Relaxed point defects in Zr3TaN2 (P21/m)

Each is one defect in a periodic cell, named by the atoms that it adds and removes. Nearby atoms may have rearranged, and its site needn't be the most stable one. Unless it was free, the lattice is the bulk crystal's, which may come from another functional.

One N vacancy (N15Ta8Zr24), relaxed in r2SCAN:
47
Lattice="-5.0139 6.4198 -5.5046 -5.0139 -6.4198 -5.5046 -5.3056 -6.4198 5.5546" pbc="T T T"
N -7.475 1.595 -8.198
Zr -8.772 -3.22 -7.286
Zr -8.784 0.004 -7.306
Ta -6.177 -4.691 -6.506
Ta -6.168 1.595 -6.45
Ta -11.304 -4.81 -6.43
Zr -6.288 -1.588 -6.432
Zr -6.266 4.768 -6.435
N -10.175 -3.201 -5.478
N -5.015 -3.159 -5.506
N -5.014 0 -5.505
N -5.013 3.159 -5.504
Zr -8.903 1.596 -4.555
Zr -8.936 -4.813 -4.546
Ta -9.02 -1.592 -4.526
Zr -11.582 -6.42 -3.673
Zr -6.375 -6.432 -3.697
Zr -11.58 -3.207 -3.663
Zr -6.406 -3.213 -3.691
Zr -6.418 -0.006 -3.676
Zr -6.405 3.216 -3.693
N -12.874 -8.012 -2.761
N -7.709 -8.022 -2.819
N -7.728 -1.606 -2.768
N -7.605 -4.813 -2.686
N -2.46 1.593 -2.693
N -7.624 1.602 -2.636
Zr -8.928 -9.636 -1.761
Zr -8.916 -6.414 -1.778
Zr -8.928 -3.207 -1.763
Zr -3.754 -3.213 -1.792
Zr -8.958 0.012 -1.757
Zr -3.752 0 -1.781
Zr -6.43 -8.016 -0.9
Ta -6.313 -4.828 -0.928
Zr -6.398 -1.607 -0.908
N -5.16 -6.42 0.025
N -5.158 -3.219 0.023
N -5.16 0 0.025
Zr -9.068 -11.187 0.98
Ta -9.165 -8.014 0.996
Zr -9.046 -4.831 0.978
Ta -4.029 -1.609 0.975
Ta -9.157 -1.729 1.051
Zr -6.562 -3.2 1.832
Zr -6.549 -6.424 1.852
N -7.858 -8.015 2.743
